Relaxed structures from a DFT study of the reaction N-H* + SiMe2(NMe2)2 → N-SiMe2(NMe2)* + HNMe2 (first ligand exchange) on β-Si3N4(0001) with 6.0 NH2 and 6.0 NH per nm²

They can include metastable forms and reference structures, such as a clean host or a free molecule. Learned potentials proposed many of the starting structures, and made any amorphous part.

A slab (C6H63N71Si46), relaxed in r2SCAN+rVV10 with the first 60 atoms held:
186
Lattice="13.1581 0 0 -6.5791 11.3953 0 0 0 27.5" pbc="T T F"
H 10.907 0.976 6
H 6.859 1.361 6
H 1.971 1.461 6
H 4.328 4.775 6
H 0.28 5.159 6
H 8.55 5.26 6
H -2.251 8.573 6
H 6.859 8.958 6
H 1.971 9.058 6
H 4.546 1.866 6.36
H -0.657 2.727 6.36
H 9.269 3.005 6.359
H -2.033 5.664 6.36
H 5.922 6.525 6.36
H 2.689 6.803 6.359
H 4.546 9.463 6.36
H -0.657 10.323 6.36
H -3.89 10.602 6.359
N 8.772 0 7.197
Si 10.487 0.212 7.197
Si 7.731 1.379 7.197
Si 1.52 2.207 7.197
N -0.203 2.392 7.197
N 4.609 2.426 7.197
N 8.752 2.779 7.197
N 2.193 3.798 7.197
Si 3.908 4.011 7.197
Si 1.152 5.177 7.197
Si 8.099 6.006 7.197
N -1.97 6.225 7.197
N 6.376 6.191 7.197
N 2.173 6.577 7.197
N -4.386 7.597 7.197
Si -2.672 7.809 7.197
Si 7.731 8.975 7.197
Si 1.52 9.804 7.197
N -0.203 9.989 7.197
N 4.609 10.023 7.197
N -4.406 10.375 7.197
N 4.386 0 8.649
N 10.985 1.02 8.649
N 1.97 1.372 8.649
N 6.783 1.406 8.649
Si 5.059 1.591 8.649
Si -1.152 2.42 8.649
Si 9.251 3.586 8.649
N -2.193 3.799 8.649
N 4.406 4.818 8.649
N 0.203 5.205 8.649
N 8.549 5.171 8.649
Si -1.52 5.389 8.649
Si 5.427 6.218 8.649
Si 2.672 7.384 8.649
N 4.386 7.597 8.649
N -2.173 8.617 8.649
N 1.97 8.969 8.649
N 6.782 9.003 8.649
Si 5.059 9.188 8.649
Si -1.152 10.017 8.649
Si -3.908 11.183 8.649
N 8.772 -0.001 10.132
Si 10.493 0.2 10.102
Si 7.739 1.39 10.101
Si 1.506 2.208 10.102
N -0.219 2.392 10.094
N 4.616 2.412 10.094
N 8.76 2.792 10.094
N 2.193 3.798 10.132
Si 3.914 3.998 10.101
Si 1.159 5.189 10.102
Si 8.085 6.007 10.102
N -1.961 6.212 10.095
N 6.36 6.191 10.094
N 2.181 6.59 10.094
N -4.386 7.597 10.132
Si -2.665 7.797 10.102
Si 7.737 8.987 10.102
Si 1.506 9.803 10.103
N -0.219 9.988 10.094
N 4.618 10.01 10.095
N -4.399 10.389 10.095
N 4.384 -0.001 11.646
N 10.99 1.003 11.555
N 1.951 1.375 11.557
N 6.794 1.421 11.554
Si 5.075 1.585 11.553
Si -1.163 2.409 11.556
Si 9.247 3.602 11.556
N -2.193 3.799 11.649
N 4.414 4.799 11.556
N 0.217 5.219 11.558
N 8.532 5.176 11.556
Si -1.503 5.386 11.557
Si 5.417 6.207 11.556
Si 2.668 7.4 11.554
N 4.387 7.598 11.649
N -2.167 8.599 11.557
N 1.949 8.971 11.558
N 6.795 9.018 11.558
Si 5.074 9.186 11.558
Si -1.163 10.006 11.556
Si -3.913 11.197 11.556
N -0.156 2.423 12.936
N 4.561 2.446 12.935
N 8.753 2.728 12.938
N 6.423 6.22 12.937
N -2.017 6.251 12.939
N 2.189 6.51 12.933
N -0.159 10.028 12.938
N 4.559 10.051 12.94
N -4.405 10.321 12.939
Si 10.474 0.231 13.019
Si 7.723 1.366 13.017
Si 1.537 2.206 13.02
Si 3.9 4.019 13.016
Si 1.148 5.157 13.019
Si 8.117 6.007 13.02
Si -2.682 7.824 13.02
Si 7.723 8.959 13.021
Si 1.536 9.808 13.023
N 8.77 0.004 13.182
N 2.196 3.794 13.187
N -4.386 7.597 13.187
H 4.146 1.813 13.618
H 9.511 2.678 13.618
H -0.499 3.094 13.622
H -2.43 5.617 13.623
H 2.955 6.451 13.604
H 6.084 6.899 13.618
H 4.126 9.421 13.616
H -3.649 10.278 13.622
H -0.495 10.717 13.611
N 10.914 1.141 14.421
N 6.721 1.3 14.425
N 2.095 1.373 14.429
N 4.353 4.917 14.421
N 0.15 5.098 14.43
N 8.676 5.176 14.429
H 1.826 7.973 14.438
N -2.234 8.728 14.424
N 6.717 8.889 14.428
N 2.089 8.95 14.41
H 5.335 5.125 14.539
H -1.253 8.946 14.528
H 1.78 0.423 14.562
H 11.895 1.34 14.557
H 6.06 2.051 14.561
H 8.366 4.224 14.563
H -0.513 5.849 14.56
H 6.052 9.639 14.556
H 10.483 0.821 15.276
H 7.221 1.083 15.276
H 2.025 1.909 15.283
H 3.938 4.588 15.282
H 0.65 4.895 15.284
H 8.614 5.712 15.283
H -2.633 8.391 15.289
H 7.212 8.684 15.285
H 1.917 9.377 15.316
H 3.896 8.024 16.088
H -0.025 7.903 16.369
H -0.15 10.389 16.362
H 3.172 6.469 16.482
H 4.002 10.356 16.496
C 3.882 7.232 16.837
H 4.877 6.766 16.855
C 0.384 10.387 17.321
C 0.45 7.986 17.356
N 1.221 9.21 17.448
H 0.989 11.295 17.369
H 9.829 0.176 17.537
H 1.098 7.119 17.488
C 3.759 10.604 17.532
N 3.521 7.738 18.147
H -0.349 7.936 18.112
H -0.375 10.449 18.116
H 4.698 10.728 18.076
Si 2.73 9.254 18.311
H 2.81 5.894 18.92
H 4.518 6.237 19.226
C 3.525 6.7 19.153
H 3.272 7.101 20.133
C 2.491 9.624 20.129
H 2.042 10.615 20.236
H 1.818 8.913 20.615
H 3.434 9.631 20.68

A slab (C6H63N71Si46), relaxed in r2SCAN+rVV10 with the first 60 atoms held:
186
Lattice="13.1581 0 0 -6.5791 11.3953 0 0 0 27.5" pbc="T T F"
H 10.907 0.976 6
H 6.859 1.361 6
H 1.971 1.461 6
H 4.328 4.775 6
H 0.28 5.159 6
H 8.55 5.26 6
H -2.251 8.573 6
H 6.859 8.958 6
H 1.971 9.058 6
H 4.546 1.866 6.36
H -0.657 2.727 6.36
H 9.269 3.005 6.359
H -2.033 5.664 6.36
H 5.922 6.525 6.36
H 2.689 6.803 6.359
H 4.546 9.463 6.36
H -0.657 10.323 6.36
H -3.89 10.602 6.359
N 8.772 0 7.197
Si 10.487 0.212 7.197
Si 7.731 1.379 7.197
Si 1.52 2.207 7.197
N -0.203 2.392 7.197
N 4.609 2.426 7.197
N 8.752 2.779 7.197
N 2.193 3.798 7.197
Si 3.908 4.011 7.197
Si 1.152 5.177 7.197
Si 8.099 6.006 7.197
N -1.97 6.225 7.197
N 6.376 6.191 7.197
N 2.173 6.577 7.197
N -4.386 7.597 7.197
Si -2.672 7.809 7.197
Si 7.731 8.975 7.197
Si 1.52 9.804 7.197
N -0.203 9.989 7.197
N 4.609 10.023 7.197
N -4.406 10.375 7.197
N 4.386 0 8.649
N 10.985 1.02 8.649
N 1.97 1.372 8.649
N 6.783 1.406 8.649
Si 5.059 1.591 8.649
Si -1.152 2.42 8.649
Si 9.251 3.586 8.649
N -2.193 3.799 8.649
N 4.406 4.818 8.649
N 0.203 5.205 8.649
N 8.549 5.171 8.649
Si -1.52 5.389 8.649
Si 5.427 6.218 8.649
Si 2.672 7.384 8.649
N 4.386 7.597 8.649
N -2.173 8.617 8.649
N 1.97 8.969 8.649
N 6.782 9.003 8.649
Si 5.059 9.188 8.649
Si -1.152 10.017 8.649
Si -3.908 11.183 8.649
N 8.772 -0.001 10.133
Si 10.493 0.2 10.102
Si 7.738 1.39 10.102
Si 1.506 2.207 10.102
N -0.219 2.391 10.094
N 4.616 2.412 10.093
N 8.76 2.792 10.094
N 2.193 3.798 10.134
Si 3.914 3.998 10.101
Si 1.159 5.189 10.102
Si 8.085 6.006 10.102
N -1.961 6.212 10.095
N 6.36 6.191 10.094
N 2.181 6.591 10.094
N -4.386 7.597 10.13
Si -2.665 7.798 10.102
Si 7.737 8.987 10.102
Si 1.506 9.804 10.103
N -0.219 9.989 10.095
N 4.618 10.01 10.095
N -4.399 10.389 10.094
N 10.99 1.002 11.557
N 1.95 1.374 11.557
N 6.795 1.421 11.555
Si 5.074 1.584 11.553
Si -1.164 2.409 11.556
Si 9.247 3.602 11.555
N -2.193 3.799 11.648
N 4.413 4.8 11.555
N 0.215 5.219 11.557
N 8.531 5.174 11.556
Si -1.505 5.386 11.556
Si 5.416 6.207 11.555
Si 2.668 7.401 11.555
N 4.386 7.597 11.649
N -2.166 8.599 11.557
N 1.949 8.972 11.558
N 6.794 9.017 11.558
Si 5.074 9.185 11.557
Si -1.162 10.005 11.557
Si -3.912 11.197 11.556
N -2.194 11.393 11.647
N -0.157 2.423 12.936
N 4.553 2.446 12.932
N 8.756 2.724 12.937
N -2.019 6.25 12.938
N 6.422 6.22 12.937
N 2.186 6.509 12.932
N -0.156 10.025 12.939
N 4.559 10.049 12.939
N -4.404 10.32 12.939
Si 10.477 0.229 13.022
Si 7.722 1.365 13.019
Si 1.537 2.207 13.02
Si 3.897 4.021 13.014
Si 1.144 5.157 13.019
Si 8.116 6.007 13.019
Si -2.682 7.824 13.02
Si 7.723 8.959 13.021
Si 1.539 9.808 13.025
N 8.772 0.003 13.195
N 2.193 3.795 13.188
N -4.387 7.596 13.185
H 4.134 1.814 13.613
H 9.513 2.679 13.618
H -0.497 3.1 13.618
H -2.436 5.617 13.62
H 2.95 6.451 13.605
H 6.083 6.898 13.619
H 4.13 9.415 13.614
H -3.647 10.273 13.62
H -0.495 10.706 13.618
N 10.928 1.135 14.423
N 6.706 1.314 14.416
N 2.094 1.373 14.429
N 4.351 4.917 14.421
N 0.141 5.096 14.426
N 8.675 5.174 14.427
H 1.823 7.968 14.448
N -2.238 8.728 14.426
N 2.102 8.938 14.399
N 6.718 8.89 14.427
H 11.909 1.343 14.545
H 6.034 2.062 14.517
H 5.334 5.119 14.54
H -1.257 8.943 14.538
H 1.785 0.419 14.556
H 8.365 4.222 14.559
H -0.527 5.842 14.556
H 6.047 9.634 14.552
H 10.506 0.822 15.286
H 7.192 1.132 15.282
H 2.02 1.905 15.284
H 3.938 4.574 15.277
H 0.634 4.888 15.284
H 8.61 5.709 15.282
H -2.633 8.378 15.288
H 7.212 8.687 15.285
H 2.067 9.378 15.31
H 2.106 11.385 16.209
H 3.164 7.464 16.276
H 0.104 8.014 16.345
H 2.46 5.864 16.555
H 4.251 10.207 16.664
C 3.09 6.652 17
H 0.644 10.85 17.037
H 4.096 6.232 17.128
C 1.717 11.005 17.165
C -0.081 8.224 17.402
H -0.769 9.071 17.457
N 2.382 9.769 17.523
C 3.817 9.939 17.638
H -0.6 7.36 17.827
H 8.444 0.4 17.917
H 4.281 9.011 17.972
N 2.572 7.122 18.269
Si 1.527 8.492 18.323
H 4.083 10.734 18.351
H 1.899 5.236 18.986
C 2.55 6.079 19.271
H 3.558 5.672 19.42
C 1.14 8.871 20.113
H 2.202 6.464 20.229
H 0.627 9.836 20.169
H 0.481 8.131 20.574
H 2.046 8.945 20.719

A slab (C6H63N71Si46), relaxed in r2SCAN+rVV10 with the first 60 atoms held:
186
Lattice="13.1581 0 0 -6.5791 11.3953 0 0 0 27.5" pbc="T T F"
H 10.907 0.976 6
H 6.859 1.361 6
H 1.971 1.461 6
H 4.328 4.775 6
H 0.28 5.159 6
H 8.55 5.26 6
H -2.251 8.573 6
H 6.859 8.958 6
H 1.971 9.058 6
H 4.546 1.866 6.36
H -0.657 2.727 6.36
H 9.269 3.005 6.359
H -2.033 5.664 6.36
H 5.922 6.525 6.36
H 2.689 6.803 6.359
H 4.546 9.463 6.36
H -0.657 10.323 6.36
H -3.89 10.602 6.359
N 8.772 0 7.197
Si 10.487 0.212 7.197
Si 7.731 1.379 7.197
Si 1.52 2.207 7.197
N -0.203 2.392 7.197
N 4.609 2.426 7.197
N 8.752 2.779 7.197
N 2.193 3.798 7.197
Si 3.908 4.011 7.197
Si 1.152 5.177 7.197
Si 8.099 6.006 7.197
N -1.97 6.225 7.197
N 6.376 6.191 7.197
N 2.173 6.577 7.197
N -4.386 7.597 7.197
Si -2.672 7.809 7.197
Si 7.731 8.975 7.197
Si 1.52 9.804 7.197
N -0.203 9.989 7.197
N 4.609 10.023 7.197
N -4.406 10.375 7.197
N 4.386 0 8.649
N 10.985 1.02 8.649
N 1.97 1.372 8.649
N 6.783 1.406 8.649
Si 5.059 1.591 8.649
Si -1.152 2.42 8.649
Si 9.251 3.586 8.649
N -2.193 3.799 8.649
N 4.406 4.818 8.649
N 0.203 5.205 8.649
N 8.549 5.171 8.649
Si -1.52 5.389 8.649
Si 5.427 6.218 8.649
Si 2.672 7.384 8.649
N 4.386 7.597 8.649
N -2.173 8.617 8.649
N 1.97 8.969 8.649
N 6.782 9.003 8.649
Si 5.059 9.188 8.649
Si -1.152 10.017 8.649
Si -3.908 11.183 8.649
N 8.772 0 10.13
Si 10.493 0.2 10.101
Si 7.738 1.39 10.102
Si 1.506 2.208 10.102
N -0.218 2.392 10.094
N 4.617 2.413 10.095
N 8.76 2.792 10.095
N 2.193 3.798 10.131
Si 3.915 3.999 10.102
Si 1.159 5.188 10.102
Si 8.085 6.006 10.102
N -1.962 6.211 10.095
N 6.36 6.19 10.095
N 2.181 6.59 10.093
N -4.386 7.597 10.132
Si -2.664 7.798 10.102
Si 7.738 8.987 10.102
Si 1.506 9.804 10.101
N -0.219 9.989 10.094
N 4.618 10.01 10.095
N -4.399 10.389 10.095
N 4.385 0 11.649
N 10.99 1.003 11.554
N 1.952 1.376 11.556
N 6.795 1.419 11.556
Si 5.075 1.586 11.556
Si -1.163 2.408 11.556
Si 9.246 3.602 11.556
N -2.193 3.799 11.649
N 4.413 4.8 11.556
N 0.216 5.216 11.556
N 8.532 5.175 11.556
Si -1.504 5.385 11.557
Si 5.416 6.207 11.557
Si 2.668 7.4 11.553
N 4.386 7.597 11.65
N -2.167 8.6 11.556
N 1.951 8.972 11.554
N 6.795 9.016 11.557
Si 5.075 9.185 11.558
Si -1.162 10.006 11.557
Si -3.913 11.198 11.556
N -0.156 2.418 12.937
N 4.565 2.451 12.939
N 8.752 2.727 12.939
N 6.422 6.219 12.938
N -2.015 6.252 12.939
N 2.181 6.513 12.931
N -0.156 10.023 12.938
N 4.564 10.051 12.941
N -4.407 10.321 12.939
Si 10.477 0.23 13.018
Si 7.724 1.363 13.019
Si 1.538 2.206 13.02
Si 3.899 4.022 13.019
Si 1.146 5.156 13.018
Si 8.116 6.006 13.02
Si -2.682 7.824 13.018
Si 7.723 8.958 13.019
Si 1.54 9.807 13.018
N 8.773 0.001 13.182
N 2.194 3.794 13.185
N -4.386 7.596 13.184
H 4.152 1.818 13.623
H 9.51 2.68 13.619
H -0.503 3.085 13.625
H -2.425 5.619 13.625
H 2.944 6.46 13.606
H 6.083 6.897 13.62
H 4.131 9.417 13.614
H -3.651 10.278 13.622
H -0.49 10.709 13.615
N 10.91 1.141 14.423
N 6.728 1.29 14.432
N 2.097 1.375 14.429
N 4.337 4.927 14.425
N 0.15 5.094 14.431
N 8.676 5.175 14.429
N -2.24 8.732 14.422
N 6.723 8.884 14.429
N 2.102 8.95 14.404
H 1.799 7.987 14.468
H -1.262 8.959 14.53
H 1.78 0.426 14.569
H 11.892 1.326 14.571
H 6.067 2.04 14.575
H 8.366 4.223 14.56
H 5.316 5.137 14.561
H -0.505 5.849 14.576
H 6.062 9.635 14.572
H 10.47 0.815 15.271
H 7.236 1.078 15.279
H 2.039 1.914 15.281
H 3.902 4.616 15.282
H 0.647 4.865 15.28
H 8.607 5.709 15.284
H -2.646 8.402 15.286
H 7.223 8.666 15.28
H 1.989 9.412 15.3
H 4.212 9.99 16.066
H 3.567 6.969 16.249
H -0.008 8.353 16.387
H 1.115 7.11 16.935
C 4.384 10.005 17.146
H 0.346 10.678 17.056
C 0.628 8.041 17.226
C 3.698 7.052 17.332
H 5.438 9.763 17.305
H 4.755 6.862 17.541
N 1.606 9.062 17.533
H 4.222 11.022 17.511
H 3.125 6.258 17.817
C 0.99 10.328 17.875
Si 3.253 8.757 17.953
H -0.036 7.829 18.079
H 1.751 11.088 18.062
H 0.363 10.258 18.777
N 3.418 8.943 19.668
H 5.363 9.723 19.651
H 1.515 8.153 20.041
C 4.696 9.166 20.309
C 2.482 8.258 20.537
H 5.201 8.228 20.591
H 2.826 7.253 20.83
H 4.569 9.754 21.226
H 2.325 8.829 21.46

A slab (C6H63N71Si46), relaxed in r2SCAN+rVV10 with the first 60 atoms held:
186
Lattice="13.1581 0 0 -6.5791 11.3953 0 0 0 27.5" pbc="T T F"
H 10.907 0.976 6
H 6.859 1.361 6
H 1.971 1.461 6
H 4.328 4.775 6
H 0.28 5.159 6
H 8.55 5.26 6
H -2.251 8.573 6
H 6.859 8.958 6
H 1.971 9.058 6
H 4.546 1.866 6.36
H -0.657 2.727 6.36
H 9.268 3.005 6.359
H -2.033 5.664 6.36
H 5.922 6.525 6.36
H 2.69 6.803 6.359
H 4.546 9.463 6.36
H -0.657 10.323 6.36
H -3.89 10.602 6.359
N 8.772 0 7.197
Si 10.487 0.212 7.197
Si 7.731 1.378 7.197
Si 1.52 2.207 7.197
N -0.203 2.392 7.197
N 4.609 2.426 7.197
N 8.752 2.779 7.197
N 2.193 3.798 7.197
Si 3.908 4.011 7.197
Si 1.152 5.177 7.197
Si 8.099 6.006 7.197
N -1.97 6.225 7.197
N 6.376 6.19 7.197
N 2.173 6.577 7.197
N -4.386 7.597 7.197
Si -2.672 7.809 7.197
Si 7.731 8.975 7.197
Si 1.52 9.804 7.197
N -0.203 9.989 7.197
N 4.609 10.023 7.197
N -4.406 10.375 7.197
N 4.386 0 8.649
N 10.985 1.02 8.649
N 1.97 1.372 8.649
N 6.782 1.406 8.649
Si 5.059 1.591 8.649
Si -1.152 2.42 8.649
Si 9.251 3.586 8.649
N -2.193 3.798 8.649
N 4.406 4.818 8.649
N 0.203 5.205 8.649
N 8.549 5.171 8.649
Si -1.52 5.39 8.649
Si 5.427 6.218 8.649
Si 2.672 7.384 8.649
N 4.386 7.597 8.649
N -2.173 8.617 8.649
N 1.97 8.969 8.649
N 6.782 9.003 8.649
Si 5.059 9.188 8.649
Si -1.152 10.017 8.649
Si -3.908 11.183 8.649
N 8.772 0 10.132
Si 10.493 0.2 10.103
Si 7.738 1.39 10.102
Si 1.505 2.207 10.102
N -0.219 2.391 10.095
N 4.617 2.413 10.095
N 8.76 2.792 10.095
N 2.193 3.798 10.133
Si 3.914 3.998 10.102
Si 1.159 5.188 10.101
Si 8.085 6.006 10.102
N -1.963 6.211 10.095
N 6.36 6.19 10.095
N 2.181 6.59 10.093
N -4.386 7.597 10.132
Si -2.665 7.798 10.102
Si 7.738 8.987 10.101
Si 1.506 9.804 10.102
N -0.219 9.99 10.095
N 4.617 10.01 10.095
N -4.398 10.388 10.094
N 4.387 0.001 11.649
N 10.991 1.001 11.559
N 1.952 1.375 11.556
N 6.795 1.421 11.557
Si 5.076 1.588 11.557
Si -1.163 2.407 11.557
Si 9.247 3.601 11.557
N -2.193 3.798 11.648
N 4.412 4.8 11.557
N 0.214 5.215 11.554
N 8.531 5.174 11.557
Si -1.505 5.384 11.555
Si 5.416 6.207 11.557
Si 2.666 7.4 11.555
N 4.386 7.596 11.649
N -2.166 8.6 11.557
N 1.95 8.972 11.555
N 6.795 9.017 11.556
Si 5.074 9.183 11.557
Si -1.162 10.007 11.557
Si -3.91 11.198 11.555
N -0.158 2.418 12.939
N 4.561 2.452 12.94
N 8.757 2.724 12.939
N -2.017 6.249 12.937
N 6.421 6.219 12.939
N 2.179 6.509 12.93
N -0.156 10.023 12.939
N 4.559 10.045 12.94
N -4.401 10.32 12.936
Si 10.477 0.225 13.023
Si 7.726 1.363 13.019
Si 1.536 2.205 13.02
Si 3.896 4.025 13.02
Si 1.143 5.154 13.016
Si 8.116 6.007 13.02
Si -2.68 7.822 13.018
Si 7.726 8.959 13.015
Si 1.539 9.805 13.023
N 8.773 0.001 13.188
N 2.193 3.793 13.184
N -4.385 7.596 13.184
H 4.141 1.818 13.619
H 9.513 2.68 13.621
H -0.496 3.095 13.623
H -2.434 5.616 13.619
H 2.939 6.462 13.609
H 6.083 6.898 13.621
H 4.126 9.413 13.613
H -3.645 10.277 13.619
H -0.496 10.703 13.618
N 10.921 1.121 14.435
N 6.719 1.306 14.426
N 2.097 1.372 14.428
N 4.331 4.931 14.43
N 0.141 5.088 14.424
N 8.676 5.176 14.429
N -2.235 8.723 14.427
N 2.098 8.942 14.403
N 6.724 8.894 14.422
H 6.049 2.055 14.535
H -0.524 5.839 14.545
H 1.779 7.985 14.463
H 6.051 9.639 14.538
H 1.783 0.421 14.561
H 11.901 1.328 14.56
H 8.365 4.225 14.563
H 5.312 5.136 14.563
H -1.254 8.931 14.55
H 10.505 0.772 15.288
H 7.225 1.141 15.285
H 2.026 1.908 15.282
H 3.903 4.6 15.284
H 0.65 4.911 15.28
H 8.611 5.712 15.283
H -2.658 8.397 15.284
H 7.224 8.709 15.28
H 2.016 9.401 15.306
H 4.08 8.291 16.137
H -0.028 10.419 16.218
H 2.26 6.747 16.331
H 8.637 0.264 16.716
H 5.105 9.568 16.8
H -0.235 8.801 16.886
H 5.56 7.868 17.009
C 4.706 8.558 16.99
H 0.675 6.757 17.106
C 0.157 9.795 17.102
C 1.75 6.814 17.295
N 1.579 9.728 17.397
C 2.149 11.042 17.621
H 2.029 5.935 17.881
H -0.426 10.222 17.933
H 3.209 10.957 17.863
Si 2.257 8.352 18.226
N 3.966 8.503 18.235
H 8.231 0.194 18.438
H 5.148 9.906 19.296
C 4.77 8.874 19.375
H 5.645 8.217 19.465
H 0.561 8.105 19.985
C 1.645 8.249 19.99
H 4.2 8.797 20.3
H 2.083 7.411 20.537
H 1.845 9.163 20.553

A slab (C4H56N70Si46), relaxed in r2SCAN+rVV10 with the first 60 atoms held:
176
Lattice="13.1581 0 0 -6.5791 11.3953 0 0 0 27.5" pbc="T T F"
H 10.907 0.976 6
H 6.859 1.361 6
H 1.971 1.461 6
H 4.328 4.775 6
H 0.28 5.159 6
H 8.55 5.26 6
H -2.251 8.573 6
H 6.859 8.958 6
H 1.971 9.058 6
H 4.546 1.866 6.36
H -0.657 2.727 6.36
H 9.269 3.005 6.359
H -2.033 5.664 6.36
H 5.922 6.525 6.36
H 2.689 6.803 6.359
H 4.546 9.463 6.36
H -0.657 10.323 6.36
H -3.89 10.602 6.359
N 8.772 0 7.197
Si 10.487 0.212 7.197
Si 7.731 1.379 7.197
Si 1.52 2.207 7.197
N -0.203 2.392 7.197
N 4.609 2.426 7.197
N 8.752 2.779 7.197
N 2.193 3.798 7.197
Si 3.908 4.011 7.197
Si 1.152 5.177 7.197
Si 8.099 6.006 7.197
N -1.97 6.225 7.197
N 6.376 6.191 7.197
N 2.173 6.577 7.197
N -4.386 7.597 7.197
Si -2.672 7.809 7.197
Si 7.731 8.975 7.197
Si 1.52 9.804 7.197
N -0.203 9.989 7.197
N 4.609 10.023 7.197
N -4.406 10.375 7.197
N 4.386 0 8.649
N 10.985 1.02 8.649
N 1.97 1.372 8.649
N 6.783 1.406 8.649
Si 5.059 1.591 8.649
Si -1.152 2.42 8.649
Si 9.251 3.586 8.649
N -2.193 3.799 8.649
N 4.406 4.818 8.649
N 0.203 5.205 8.649
N 8.549 5.171 8.649
Si -1.52 5.389 8.649
Si 5.427 6.218 8.649
Si 2.672 7.384 8.649
N 4.386 7.597 8.649
N -2.173 8.617 8.649
N 1.97 8.969 8.649
N 6.782 9.003 8.649
Si 5.059 9.188 8.649
Si -1.152 10.017 8.649
Si -3.908 11.183 8.649
Si 10.492 0.2 10.101
Si 7.739 1.388 10.101
Si 1.506 2.208 10.102
N -0.219 2.391 10.095
N 4.618 2.414 10.095
N 8.761 2.79 10.092
N 2.193 3.799 10.131
Si 3.914 3.999 10.101
Si 1.159 5.189 10.102
Si 8.085 6.007 10.101
N -1.962 6.21 10.095
N 6.36 6.192 10.095
N 2.181 6.592 10.096
N -4.386 7.597 10.13
Si -2.665 7.796 10.1
Si 7.738 8.987 10.101
Si 1.505 9.801 10.108
N -0.219 9.987 10.093
N 4.617 10.009 10.096
N -4.399 10.389 10.094
N 2.193 11.392 10.129
N 4.384 0.004 11.642
N 10.99 1 11.554
N 1.952 1.376 11.556
N 6.797 1.42 11.553
Si 5.08 1.588 11.556
Si -1.163 2.405 11.558
Si 9.244 3.6 11.554
N 10.964 3.794 11.649
N 4.41 4.802 11.556
N 0.216 5.217 11.556
N 8.532 5.174 11.554
Si -1.505 5.381 11.555
Si 5.416 6.207 11.556
Si 2.666 7.402 11.558
N -2.167 8.599 11.553
N 1.942 8.971 11.572
N 6.796 9.017 11.556
Si 5.077 9.187 11.558
Si -1.166 10.01 11.551
Si -3.911 11.2 11.554
N 4.386 7.6 11.655
N -0.155 2.414 12.939
N 4.579 2.455 12.941
N 8.741 2.732 12.935
N -2.02 6.245 12.935
N 6.421 6.217 12.939
N 2.19 6.506 12.94
N -0.167 10.037 12.932
N 4.568 10.058 12.944
N -4.399 10.32 12.935
Si 10.47 0.235 13.02
Si 7.718 1.366 13.023
Si 1.539 2.203 13.021
Si 3.902 4.019 13.018
Si 1.144 5.149 13.018
Si 8.116 6.003 13.018
Si -2.683 7.818 13.011
Si 7.731 8.958 13.015
Si 1.524 9.818 13.039
N 8.771 0.002 13.173
N 2.197 3.792 13.183
N 8.773 7.592 13.179
H 4.191 1.822 13.639
H 9.494 2.695 13.621
H -0.5 3.082 13.627
H -2.438 5.613 13.617
H 2.972 6.411 13.59
H 6.085 6.896 13.62
H 4.195 9.421 13.642
H -3.644 10.279 13.619
H -0.514 10.713 13.611
H 1.777 7.928 14.252
N 10.886 1.153 14.42
N 6.757 1.267 14.443
N 2.103 1.375 14.43
N 4.333 4.932 14.427
N 0.143 5.09 14.425
N 8.676 5.175 14.429
N -2.223 8.718 14.413
N 1.937 8.919 14.448
N 6.734 8.891 14.426
H -0.524 5.84 14.541
H -1.232 8.907 14.49
H 1.792 0.424 14.568
H 11.852 1.358 14.623
H 8.358 4.227 14.571
H 5.316 5.128 14.559
H 6.095 9.659 14.572
H 6.127 2.008 14.703
H 7.216 0.816 15.226
H 10.343 0.957 15.247
H 2.029 1.914 15.282
H 3.911 4.587 15.279
H 0.65 4.919 15.283
H 8.619 5.717 15.28
H -2.6 8.362 15.281
H 7.237 8.674 15.275
H 4.457 10.373 16.046
H 4.598 8.62 16.13
Si 2.231 9.214 16.112
H -0.508 9.773 16.181
C 4.036 9.478 16.509
H 2.273 6.796 16.616
N 1.35 10.602 16.699
H 0.637 7.423 16.809
C -0.074 10.424 16.939
H -0.603 11.382 16.881
C 1.692 7.645 16.988
H 9.57 0.281 17.458
H 8.016 1.112 17.577
H 4.208 9.54 17.587
C 8.508 0.134 17.653
H -0.281 9.987 17.929
H 1.846 7.706 18.069
H 1.822 11.194 18.697
